Relaxed structures from a DFT study of Co at the Σ5 (210)[001] symmetric tilt grain boundary in fcc Rh

They can include metastable forms and reference structures, such as a clean host or a free molecule. Learned potentials proposed many of the starting structures, and made any amorphous part.

A periodic cell (CoRh149, net moment 3.8 μB), relaxed in r2SCAN with the first 25 atoms held:
150
Lattice="9.5015 -4.2492 0 0 8.4984 0 0 0 26.248" pbc="T T T"
Rh 6.651 -1.635 1.146
Rh 0.95 2.614 1.146
Rh 4.751 2.614 1.146
Rh 8.551 2.614 1.146
Rh 2.85 6.863 1.146
Rh 8.551 -3.368 1.787
Rh 2.85 0.881 1.787
Rh 6.651 0.881 1.787
Rh 0.95 5.13 1.787
Rh 4.751 5.13 1.787
Rh 8.551 -3.421 24.378
Rh 2.85 0.828 24.378
Rh 6.651 0.828 24.378
Rh 0.95 5.077 24.378
Rh 4.751 5.077 24.378
Rh 6.651 -1.704 25.025
Rh 0.95 2.545 25.025
Rh 4.751 2.545 25.025
Rh 8.551 2.545 25.025
Rh 2.85 6.794 25.025
Rh 0.95 0.021 26.214
Rh 4.751 0.021 26.214
Rh 8.551 0.021 26.214
Rh 2.85 4.27 26.214
Rh 6.651 4.27 26.214
Rh 4.751 -0.817 2.695
Rh 8.551 -0.818 2.695
Rh 2.851 3.43 2.699
Rh 6.651 3.431 2.695
Rh 0.95 7.682 2.695
Rh 6.65 -2.539 3.579
Rh 0.947 1.71 3.579
Rh 4.754 1.71 3.58
Rh 8.552 1.711 3.579
Rh 2.85 5.961 3.58
Rh 2.85 0.029 4.382
Rh 6.652 0.026 4.38
Rh 0.948 4.276 4.38
Rh 4.752 4.276 4.38
Rh 8.55 4.275 4.38
Rh 2.85 2.573 5.24
Rh 4.749 -1.677 5.252
Rh 8.548 -1.679 5.255
Rh 6.653 2.571 5.255
Rh 0.951 6.821 5.253
Rh 0.951 0.877 6.133
Rh 4.75 0.877 6.133
Rh 8.552 0.876 6.129
Rh 2.85 5.123 6.131
Rh 6.651 5.125 6.129
Rh 2.85 -0.81 6.921
Rh 6.651 -0.815 6.917
Rh 0.95 3.433 6.916
Rh 4.75 3.433 6.916
Rh 8.551 3.435 6.917
Rh 8.553 -2.516 7.8
Rh 2.851 1.735 7.812
Rh 6.651 1.734 7.801
Rh 0.954 5.987 7.803
Rh 4.748 5.987 7.803
Rh 0.964 0.038 8.675
Rh 4.737 0.038 8.675
Rh 8.553 0.033 8.67
Rh 2.85 4.273 8.663
Rh 6.65 4.282 8.67
Rh 6.653 -1.65 9.462
Rh 0.966 2.588 9.465
Rh 4.735 2.588 9.465
Rh 8.55 2.599 9.462
Rh 2.851 6.869 9.473
Rh 4.751 5.119 10.35
Rh 8.559 -3.378 10.355
Co 2.85 0.853 10.371
Rh 6.643 0.871 10.355
Rh 0.95 5.119 10.35
Rh 4.734 -0.817 11.245
Rh 2.85 3.412 11.247
Rh 0.967 7.682 11.244
Rh 8.556 -0.833 11.259
Rh 6.647 3.416 11.26
Rh 6.649 -2.545 11.896
Rh 0.989 1.683 11.878
Rh 4.712 1.684 11.878
Rh 8.553 1.704 11.896
Rh 2.85 5.95 11.897
Rh 2.852 -0.02 13.079
Rh 6.655 -0.006 13.086
Rh 0.953 4.232 13.08
Rh 4.75 4.232 13.08
Rh 8.55 4.242 13.086
Rh 6.65 -2.595 14.266
Rh 0.953 1.652 14.258
Rh 4.747 1.652 14.258
Rh 8.551 1.655 14.266
Rh 2.85 5.9 14.267
Rh 4.754 -0.869 14.903
Rh 8.555 -0.869 14.901
Rh 2.851 3.378 14.901
Rh 6.649 3.38 14.901
Rh 0.948 7.629 14.903
Rh 8.553 -3.42 15.808
Rh 2.85 0.827 15.805
Rh 6.649 0.83 15.808
Rh 0.95 5.079 15.811
Rh 4.75 5.079 15.811
Rh 6.652 -1.697 16.699
Rh 0.949 2.552 16.697
Rh 4.751 2.552 16.697
Rh 8.55 2.552 16.699
Rh 2.85 6.801 16.699
Rh 0.951 -0.014 17.495
Rh 4.751 -0.014 17.495
Rh 8.551 -0.015 17.496
Rh 2.851 4.234 17.495
Rh 6.652 4.234 17.496
Rh 8.551 -2.562 18.366
Rh 2.85 1.687 18.365
Rh 6.651 1.687 18.366
Rh 0.95 5.937 18.367
Rh 4.751 5.937 18.367
Rh 2.85 -0.866 19.248
Rh 6.651 -0.867 19.248
Rh 0.95 3.382 19.247
Rh 4.751 3.382 19.246
Rh 8.551 3.382 19.248
Rh 0.95 0.82 20.033
Rh 4.751 0.82 20.033
Rh 8.552 0.82 20.033
Rh 2.851 5.07 20.032
Rh 6.651 5.069 20.033
Rh 4.751 -1.732 20.917
Rh 8.552 -1.732 20.917
Rh 2.851 2.516 20.917
Rh 6.651 2.517 20.917
Rh 0.951 6.766 20.917
Rh 2.85 -0.031 21.788
Rh 6.651 -0.031 21.787
Rh 0.95 4.218 21.786
Rh 4.75 4.218 21.786
Rh 8.551 4.218 21.787
Rh 6.651 -2.597 22.583
Rh 0.95 1.652 22.582
Rh 4.751 1.652 22.583
Rh 8.552 1.652 22.582
Rh 2.851 5.901 22.582
Rh 4.751 -0.872 23.473
Rh 8.552 -0.872 23.472
Rh 2.851 3.377 23.473
Rh 6.651 3.377 23.472
Rh 0.951 7.627 23.473

A periodic cell (CoRh149, net moment 3.4 μB), relaxed in r2SCAN with the first 25 atoms held:
150
Lattice="9.5015 -4.2492 0 0 8.4984 0 0 0 26.248" pbc="T T T"
Rh 6.651 -1.635 1.146
Rh 0.95 2.614 1.146
Rh 4.751 2.614 1.146
Rh 8.551 2.614 1.146
Rh 2.85 6.863 1.146
Rh 8.551 -3.368 1.787
Rh 2.85 0.881 1.787
Rh 6.651 0.881 1.787
Rh 0.95 5.13 1.787
Rh 4.751 5.13 1.787
Rh 8.551 -3.421 24.378
Rh 2.85 0.828 24.378
Rh 6.651 0.828 24.378
Rh 0.95 5.077 24.378
Rh 4.751 5.077 24.378
Rh 6.651 -1.704 25.025
Rh 0.95 2.545 25.025
Rh 4.751 2.545 25.025
Rh 8.551 2.545 25.025
Rh 2.85 6.794 25.025
Rh 0.95 0.021 26.214
Rh 4.751 0.021 26.214
Rh 8.551 0.021 26.214
Rh 2.85 4.27 26.214
Rh 6.651 4.27 26.214
Rh 4.751 -0.818 2.694
Rh 8.552 -0.817 2.694
Rh 2.85 3.432 2.694
Rh 6.651 3.432 2.694
Rh 0.95 7.68 2.696
Rh 6.651 -2.538 3.578
Rh 0.95 1.71 3.579
Rh 4.75 1.71 3.579
Rh 8.551 1.711 3.579
Rh 2.85 5.96 3.579
Rh 2.85 0.027 4.379
Rh 6.65 0.027 4.379
Rh 0.95 4.275 4.378
Rh 4.751 4.276 4.379
Rh 8.551 4.276 4.38
Rh 4.751 -1.678 5.249
Rh 8.551 -1.677 5.249
Rh 2.85 2.572 5.249
Rh 6.65 2.571 5.249
Rh 0.949 6.82 5.252
Rh 0.95 0.879 6.129
Rh 4.751 0.878 6.127
Rh 8.55 0.877 6.128
Rh 2.852 5.127 6.128
Rh 6.651 5.127 6.127
Rh 2.852 -0.811 6.914
Rh 6.65 -0.811 6.915
Rh 0.95 3.44 6.916
Rh 4.751 3.438 6.915
Rh 8.55 3.438 6.914
Rh 8.553 -2.508 7.799
Rh 2.849 1.742 7.799
Rh 6.649 1.74 7.802
Rh 0.95 5.991 7.793
Rh 4.753 5.989 7.802
Rh 0.95 0.036 8.668
Rh 4.75 0.036 8.663
Rh 8.552 0.038 8.669
Rh 2.85 4.287 8.669
Rh 6.653 4.286 8.663
Rh 6.652 -1.647 9.463
Rh 0.95 2.609 9.47
Rh 4.75 2.602 9.463
Rh 8.552 2.602 9.462
Rh 2.849 6.851 9.462
Rh 8.552 -3.372 10.355
Rh 2.849 0.877 10.355
Rh 6.65 0.87 10.352
Rh 0.95 5.134 10.369
Rh 4.751 5.12 10.353
Rh 4.752 -0.825 11.255
Rh 8.563 -0.829 11.262
Rh 2.84 3.42 11.262
Rh 6.65 3.424 11.255
Rh 0.95 7.666 11.258
Rh 6.648 -2.545 11.9
Rh 0.95 1.706 11.905
Rh 4.754 1.704 11.9
Rh 8.546 1.708 11.906
Rh 2.855 5.957 11.906
Rh 2.86 -0.005 13.089
Rh 6.651 -0.013 13.089
Rh 4.753 4.236 13.089
Rh 8.544 4.245 13.09
Co 0.95 4.254 13.086
Rh 6.648 -2.604 14.27
Rh 0.951 1.645 14.266
Rh 4.753 1.645 14.27
Rh 8.55 1.65 14.264
Rh 2.852 5.899 14.264
Rh 4.753 -0.873 14.909
Rh 8.565 -0.876 14.9
Rh 2.839 3.373 14.901
Rh 6.651 3.376 14.909
Rh 0.951 7.617 14.908
Rh 8.553 -3.423 15.811
Rh 2.849 0.826 15.812
Rh 6.651 0.819 15.813
Rh 0.95 5.084 15.8
Rh 4.751 5.069 15.813
Rh 6.652 -1.702 16.701
Rh 4.75 2.547 16.701
Rh 8.552 2.547 16.702
Rh 0.95 2.554 16.694
Rh 2.849 6.796 16.702
Rh 0.951 -0.019 17.498
Rh 4.751 -0.019 17.502
Rh 8.552 -0.017 17.496
Rh 2.851 4.232 17.496
Rh 6.653 4.231 17.502
Rh 8.553 -2.563 18.368
Rh 2.849 1.686 18.368
Rh 6.649 1.685 18.364
Rh 0.95 5.936 18.376
Rh 4.753 5.934 18.364
Rh 6.651 -0.869 19.249
Rh 0.95 3.382 19.248
Rh 4.751 3.381 19.249
Rh 2.853 -0.868 19.25
Rh 8.55 3.381 19.25
Rh 0.951 0.82 20.034
Rh 4.751 0.819 20.036
Rh 8.55 0.818 20.035
Rh 2.853 5.068 20.035
Rh 6.651 5.068 20.036
Rh 4.752 -1.734 20.919
Rh 8.552 -1.733 20.919
Rh 2.851 2.516 20.919
Rh 6.651 2.515 20.919
Rh 0.951 6.764 20.916
Rh 2.85 -0.032 21.788
Rh 6.651 -0.032 21.788
Rh 0.95 4.217 21.789
Rh 4.751 4.218 21.788
Rh 8.552 4.218 21.788
Rh 6.652 -2.598 22.584
Rh 0.951 1.651 22.584
Rh 4.751 1.651 22.584
Rh 8.552 1.652 22.583
Rh 2.851 5.901 22.583
Rh 4.751 -0.872 23.474
Rh 8.552 -0.872 23.473
Rh 2.85 3.377 23.473
Rh 6.652 3.377 23.473
Rh 0.951 7.626 23.471

A periodic cell (CoRh150, net moment 3.6 μB), relaxed in r2SCAN with the first 25 atoms held:
151
Lattice="9.5015 -4.2492 0 0 8.4984 0 0 0 26.248" pbc="T T T"
Rh 6.651 -1.635 1.146
Rh 0.95 2.614 1.146
Rh 4.751 2.614 1.146
Rh 8.551 2.614 1.146
Rh 2.85 6.863 1.146
Rh 8.551 -3.368 1.787
Rh 2.85 0.881 1.787
Rh 6.651 0.881 1.787
Rh 0.95 5.13 1.787
Rh 4.751 5.13 1.787
Rh 8.551 -3.421 24.378
Rh 2.85 0.828 24.378
Rh 6.651 0.828 24.378
Rh 0.95 5.077 24.378
Rh 4.751 5.077 24.378
Rh 6.651 -1.704 25.025
Rh 0.95 2.545 25.025
Rh 4.751 2.545 25.025
Rh 8.551 2.545 25.025
Rh 2.85 6.794 25.025
Rh 0.95 0.021 26.214
Rh 4.751 0.021 26.214
Rh 8.551 0.021 26.214
Rh 2.85 4.27 26.214
Rh 6.651 4.27 26.214
Rh 4.75 -0.818 2.684
Rh 8.552 -0.819 2.685
Rh 2.852 3.432 2.684
Rh 6.651 3.434 2.684
Rh 0.951 7.683 2.684
Rh 6.649 -2.542 3.57
Rh 0.951 1.708 3.57
Rh 4.751 1.709 3.566
Rh 8.551 1.711 3.559
Rh 2.849 5.958 3.567
Rh 2.851 0.025 4.368
Rh 6.65 0.025 4.361
Rh 0.95 4.274 4.361
Rh 4.749 4.275 4.368
Rh 8.551 4.275 4.368
Rh 4.748 -1.68 5.233
Rh 8.551 -1.681 5.233
Rh 2.852 2.569 5.233
Rh 6.65 2.573 5.229
Rh 0.95 6.822 5.229
Rh 0.95 0.874 6.112
Rh 4.755 0.875 6.102
Rh 8.552 0.885 6.077
Rh 2.847 5.124 6.102
Rh 6.652 5.123 6.111
Rh 2.849 -0.813 6.897
Rh 6.654 -0.813 6.886
Rh 0.948 3.436 6.885
Rh 4.752 3.436 6.897
Rh 8.551 3.435 6.897
Rh 8.552 -2.517 7.779
Rh 2.856 1.733 7.771
Rh 6.656 1.742 7.768
Rh 0.947 5.992 7.768
Rh 4.746 5.982 7.771
Rh 4.762 0.03 8.622
Rh 8.552 0.048 8.586
Rh 2.84 4.279 8.622
Rh 0.946 0.035 8.651
Rh 6.655 4.284 8.651
Rh 6.643 -1.652 9.42
Rh 0.958 2.597 9.42
Rh 4.755 2.593 9.439
Rh 8.551 2.602 9.447
Rh 2.846 6.842 9.44
Rh 2.88 0.858 10.297
Rh 6.644 0.877 10.315
Rh 0.957 5.127 10.314
Rh 4.721 5.107 10.297
Rh 8.551 -3.382 10.351
Rh 8.553 -0.764 11.069
Rh 4.733 -0.829 11.221
Rh 2.869 3.421 11.221
Rh 6.642 3.412 11.235
Rh 0.959 7.662 11.235
Rh 6.541 -2.559 11.867
Rh 1.06 1.69 11.867
Rh 4.751 1.698 11.895
Rh 8.552 1.697 11.893
Rh 2.85 5.947 11.895
Co 8.55 -1.926 13.066
Rh 2.859 -0.018 13.089
Rh 6.629 -0.028 13.083
Rh 8.554 4.115 13.109
Rh 0.974 4.221 13.084
Rh 4.746 4.23 13.09
Rh 6.572 -2.628 14.303
Rh 1.029 1.621 14.303
Rh 4.751 1.632 14.277
Rh 8.551 1.631 14.278
Rh 2.849 5.881 14.277
Rh 4.739 -0.887 14.941
Rh 2.864 3.361 14.94
Rh 6.641 3.354 14.937
Rh 0.962 7.603 14.938
Rh 8.553 -0.828 15.101
Rh 8.552 -3.444 15.828
Rh 2.878 0.801 15.862
Rh 6.645 0.819 15.851
Rh 0.956 5.069 15.851
Rh 4.724 5.05 15.862
Rh 6.642 -1.715 16.745
Rh 0.959 2.535 16.745
Rh 4.753 2.532 16.723
Rh 8.551 2.538 16.719
Rh 2.849 6.782 16.723
Rh 0.949 -0.028 17.519
Rh 4.761 -0.031 17.541
Rh 2.841 4.218 17.541
Rh 6.653 4.221 17.518
Rh 8.552 -0.014 17.582
Rh 8.551 -2.577 18.391
Rh 2.854 1.672 18.395
Rh 6.654 1.681 18.398
Rh 0.947 5.93 18.399
Rh 4.747 5.921 18.395
Rh 2.85 -0.876 19.267
Rh 6.653 -0.875 19.279
Rh 0.949 3.374 19.278
Rh 4.751 3.373 19.267
Rh 8.551 3.372 19.268
Rh 0.951 0.811 20.053
Rh 4.755 0.812 20.061
Rh 8.552 0.822 20.087
Rh 2.847 5.061 20.061
Rh 6.652 5.06 20.053
Rh 4.749 -1.74 20.935
Rh 8.552 -1.74 20.936
Rh 2.853 2.509 20.935
Rh 6.651 2.513 20.938
Rh 0.951 6.762 20.939
Rh 2.852 -0.036 21.799
Rh 6.651 -0.037 21.807
Rh 0.951 4.213 21.806
Rh 4.749 4.214 21.799
Rh 8.551 4.214 21.8
Rh 6.65 -2.603 22.594
Rh 0.952 1.647 22.594
Rh 4.752 1.648 22.596
Rh 8.552 1.65 22.603
Rh 2.85 5.897 22.596
Rh 4.75 -0.873 23.483
Rh 8.552 -0.874 23.483
Rh 2.852 3.375 23.483
Rh 6.651 3.378 23.484
Rh 0.951 7.627 23.484

A slab (CoRh150, net moment 10.3 μB), relaxed in r2SCAN with the first 25 atoms held:
151
Lattice="9.5015 -4.2492 0 0 8.4984 0 0 0 37.74" pbc="T T F"
Rh 8.548 -3.457 17.471
Rh 2.847 0.792 17.471
Rh 6.647 0.792 17.471
Rh 0.946 5.041 17.471
Rh 4.747 5.041 17.471
Rh 6.647 -1.758 18.122
Rh 0.947 2.491 18.122
Rh 4.747 2.491 18.122
Rh 8.548 2.491 18.122
Rh 2.847 6.74 18.122
Rh 0.947 0.028 19.313
Rh 4.747 0.028 19.313
Rh 8.548 0.028 19.313
Rh 2.847 4.278 19.313
Rh 6.647 4.278 19.313
Rh 6.647 -1.56 20.485
Rh 0.947 2.688 20.485
Rh 4.747 2.688 20.485
Rh 8.548 2.688 20.485
Rh 2.847 6.938 20.485
Rh 8.548 -3.306 21.118
Rh 2.847 0.943 21.118
Rh 6.647 0.943 21.118
Rh 0.946 5.192 21.118
Rh 4.747 5.192 21.118
Rh 2.845 -0.075 6.493
Rh 6.646 -0.075 6.493
Rh 0.945 4.174 6.493
Rh 4.746 4.174 6.493
Rh 8.546 4.174 6.493
Rh 6.646 -2.635 7.255
Rh 0.945 1.614 7.255
Rh 4.745 1.614 7.255
Rh 8.546 1.614 7.255
Rh 2.845 5.863 7.255
Rh 4.745 -0.954 8.011
Rh 8.545 -0.954 8.011
Rh 2.844 3.295 8.011
Rh 6.645 3.295 8.011
Rh 0.944 7.545 8.011
Rh 8.546 -3.464 8.923
Rh 2.845 0.785 8.923
Rh 6.646 0.785 8.923
Rh 0.945 5.035 8.923
Rh 4.745 5.035 8.923
Rh 6.646 -1.754 9.775
Rh 0.945 2.495 9.775
Rh 4.745 2.495 9.775
Rh 8.546 2.495 9.775
Rh 2.845 6.744 9.775
Rh 0.945 -0.07 10.594
Rh 4.746 -0.07 10.594
Rh 8.547 -0.07 10.594
Rh 2.846 4.179 10.594
Rh 6.646 4.179 10.594
Rh 8.546 -2.623 11.459
Rh 2.845 1.626 11.459
Rh 6.646 1.626 11.458
Rh 0.945 5.875 11.458
Rh 4.746 5.875 11.458
Rh 2.846 -0.931 12.316
Rh 6.647 -0.931 12.316
Rh 0.946 3.318 12.316
Rh 4.747 3.318 12.316
Rh 8.547 3.318 12.316
Rh 0.946 0.76 13.127
Rh 4.746 0.76 13.127
Rh 8.547 0.76 13.127
Rh 2.846 5.01 13.127
Rh 6.647 5.01 13.127
Rh 4.747 -1.781 14.017
Rh 8.547 -1.781 14.018
Rh 2.846 2.468 14.017
Rh 6.647 2.468 14.017
Rh 0.946 6.718 14.017
Rh 2.847 -0.082 14.872
Rh 6.648 -0.082 14.872
Rh 0.947 4.167 14.872
Rh 4.748 4.167 14.872
Rh 8.548 4.167 14.872
Rh 6.647 -2.648 15.67
Rh 0.946 1.601 15.671
Rh 4.747 1.601 15.671
Rh 8.547 1.601 15.67
Rh 2.846 5.85 15.67
Rh 4.747 -0.913 16.567
Rh 8.548 -0.912 16.567
Rh 2.847 3.337 16.566
Rh 6.648 3.337 16.567
Rh 0.947 7.586 16.567
Rh 4.748 -0.758 22.038
Rh 8.549 -0.756 22.037
Rh 2.847 3.497 22.029
Rh 6.647 3.494 22.037
Rh 0.946 7.74 22.038
Rh 6.647 -2.474 22.911
Rh 0.947 1.774 22.91
Rh 4.747 1.773 22.91
Rh 8.548 1.775 22.911
Rh 2.847 6.026 22.91
Rh 2.847 0.09 23.716
Rh 6.649 0.089 23.712
Rh 0.948 4.339 23.715
Rh 4.746 4.339 23.716
Rh 8.547 4.338 23.711
Rh 4.747 -1.618 24.598
Rh 8.547 -1.617 24.593
Rh 2.846 2.636 24.582
Rh 6.647 2.633 24.593
Rh 0.945 6.881 24.597
Rh 0.948 0.937 25.448
Rh 4.747 0.937 25.448
Rh 8.546 0.937 25.459
Rh 2.847 5.187 25.454
Rh 6.649 5.186 25.459
Rh 2.846 -0.755 26.276
Rh 6.651 -0.756 26.274
Rh 0.949 3.501 26.268
Rh 4.744 3.501 26.268
Rh 8.543 3.494 26.274
Rh 8.555 -2.448 27.136
Rh 2.846 1.807 27.131
Rh 6.639 1.801 27.136
Rh 0.944 6.053 27.148
Rh 4.748 6.053 27.148
Rh 0.938 0.109 27.971
Rh 4.754 0.109 27.971
Rh 8.544 0.114 27.983
Rh 2.846 4.362 27.989
Rh 6.649 4.363 27.983
Rh 6.65 -1.592 28.82
Rh 0.937 2.661 28.813
Rh 4.755 2.662 28.812
Rh 8.543 2.657 28.819
Rh 2.846 6.898 28.817
Rh 2.845 0.948 29.632
Rh 8.557 -3.318 29.733
Rh 6.635 0.932 29.734
Rh 0.945 5.167 29.737
Rh 4.746 5.167 29.737
Rh 4.756 -0.769 30.533
Rh 8.546 -0.761 30.495
Rh 2.846 3.481 30.495
Rh 6.647 3.488 30.495
Rh 0.935 7.729 30.533
Rh 6.654 -2.461 31.253
Rh 0.988 1.77 31.274
Rh 4.705 1.769 31.273
Rh 8.539 1.788 31.253
Rh 2.846 6.047 31.276
Co 2.846 0.055 31.94

A slab (CoRh149, net moment 12.4 μB), relaxed in r2SCAN with the first 25 atoms held:
150
Lattice="9.5015 -4.2492 0 0 8.4984 0 0 0 37.74" pbc="T T F"
Rh 8.548 -3.457 17.471
Rh 2.847 0.792 17.471
Rh 6.647 0.792 17.471
Rh 0.946 5.041 17.471
Rh 4.747 5.041 17.471
Rh 6.647 -1.758 18.122
Rh 0.947 2.491 18.122
Rh 4.747 2.491 18.122
Rh 8.548 2.491 18.122
Rh 2.847 6.74 18.122
Rh 0.947 0.028 19.313
Rh 4.747 0.028 19.313
Rh 8.548 0.028 19.313
Rh 2.847 4.278 19.313
Rh 6.647 4.278 19.313
Rh 6.647 -1.56 20.485
Rh 0.947 2.688 20.485
Rh 4.747 2.688 20.485
Rh 8.548 2.688 20.485
Rh 2.847 6.938 20.485
Rh 8.548 -3.306 21.118
Rh 2.847 0.943 21.118
Rh 6.647 0.943 21.118
Rh 0.946 5.192 21.118
Rh 4.747 5.192 21.118
Rh 2.845 -0.075 6.493
Rh 6.646 -0.075 6.493
Rh 0.945 4.174 6.493
Rh 4.746 4.174 6.493
Rh 8.546 4.174 6.493
Rh 6.646 -2.635 7.255
Rh 0.945 1.614 7.255
Rh 4.746 1.614 7.255
Rh 8.546 1.614 7.255
Rh 2.845 5.863 7.255
Rh 4.745 -0.954 8.011
Rh 8.545 -0.954 8.011
Rh 2.845 3.295 8.011
Rh 6.645 3.295 8.011
Rh 0.944 7.544 8.011
Rh 8.546 -3.464 8.923
Rh 2.845 0.785 8.923
Rh 6.646 0.785 8.923
Rh 0.945 5.035 8.923
Rh 4.745 5.035 8.923
Rh 6.646 -1.754 9.775
Rh 0.945 2.495 9.775
Rh 4.746 2.495 9.775
Rh 8.546 2.495 9.775
Rh 2.845 6.744 9.775
Rh 0.945 -0.071 10.594
Rh 4.746 -0.071 10.594
Rh 8.547 -0.071 10.594
Rh 2.846 4.179 10.594
Rh 6.646 4.179 10.594
Rh 8.546 -2.624 11.458
Rh 2.846 1.626 11.458
Rh 6.646 1.626 11.459
Rh 0.945 5.875 11.458
Rh 4.746 5.875 11.459
Rh 2.846 -0.931 12.316
Rh 6.647 -0.931 12.316
Rh 0.946 3.318 12.316
Rh 4.747 3.318 12.316
Rh 8.547 3.318 12.316
Rh 0.946 0.76 13.126
Rh 4.746 0.76 13.126
Rh 8.547 0.76 13.127
Rh 2.846 5.01 13.127
Rh 6.647 5.01 13.126
Rh 4.747 -1.781 14.017
Rh 8.547 -1.781 14.017
Rh 2.846 2.468 14.017
Rh 6.647 2.468 14.017
Rh 0.946 6.717 14.017
Rh 2.847 -0.082 14.872
Rh 6.648 -0.083 14.872
Rh 0.947 4.167 14.872
Rh 4.747 4.167 14.872
Rh 8.548 4.167 14.872
Rh 6.647 -2.648 15.67
Rh 0.946 1.601 15.67
Rh 4.747 1.601 15.67
Rh 8.547 1.601 15.67
Rh 2.846 5.85 15.67
Rh 4.747 -0.913 16.567
Rh 8.548 -0.912 16.567
Rh 2.847 3.337 16.567
Rh 6.648 3.337 16.567
Rh 0.947 7.586 16.567
Rh 4.747 -0.755 22.035
Rh 8.547 -0.756 22.037
Rh 2.849 3.494 22.037
Rh 6.648 3.494 22.035
Rh 0.947 7.744 22.037
Rh 6.647 -2.473 22.908
Rh 0.947 1.778 22.911
Rh 4.748 1.776 22.908
Rh 8.547 1.776 22.91
Rh 2.848 6.025 22.91
Rh 2.846 0.092 23.712
Rh 6.646 0.089 23.716
Rh 0.947 4.34 23.713
Rh 4.75 4.339 23.716
Rh 8.549 4.341 23.712
Rh 4.745 -1.617 24.59
Rh 8.547 -1.617 24.597
Rh 2.847 2.632 24.597
Rh 6.649 2.632 24.591
Rh 0.946 6.881 24.595
Rh 4.751 0.934 25.448
Rh 6.644 5.184 25.448
Rh 0.947 0.943 25.457
Rh 8.545 0.934 25.456
Rh 2.849 5.184 25.456
Rh 6.648 -0.755 26.27
Rh 2.844 -0.749 26.27
Rh 0.946 3.495 26.278
Rh 4.745 3.494 26.27
Rh 8.549 3.5 26.269
Rh 8.559 -2.444 27.146
Rh 2.834 1.805 27.146
Rh 6.647 1.806 27.135
Rh 0.946 6.045 27.136
Rh 4.747 6.056 27.134
Rh 0.946 0.135 27.98
Rh 4.748 0.114 27.97
Rh 8.565 0.091 27.983
Rh 2.828 4.341 27.983
Rh 6.644 4.363 27.97
Rh 6.651 -1.589 28.806
Co 0.945 2.676 28.834
Rh 4.742 2.659 28.806
Rh 8.547 2.657 28.807
Rh 2.846 6.906 28.807
Rh 8.56 -3.313 29.701
Rh 2.831 0.936 29.701
Rh 6.644 0.921 29.716
Rh 0.945 5.156 29.698
Rh 4.748 5.17 29.716
Rh 4.745 -0.763 30.481
Rh 8.563 -0.765 30.474
Rh 2.829 3.484 30.474
Rh 6.647 3.486 30.481
Rh 0.945 7.742 30.481
Rh 6.651 -2.462 31.241
Rh 0.946 1.83 31.201
Rh 4.744 1.788 31.241
Rh 8.56 1.791 31.235
Rh 2.834 6.04 31.235
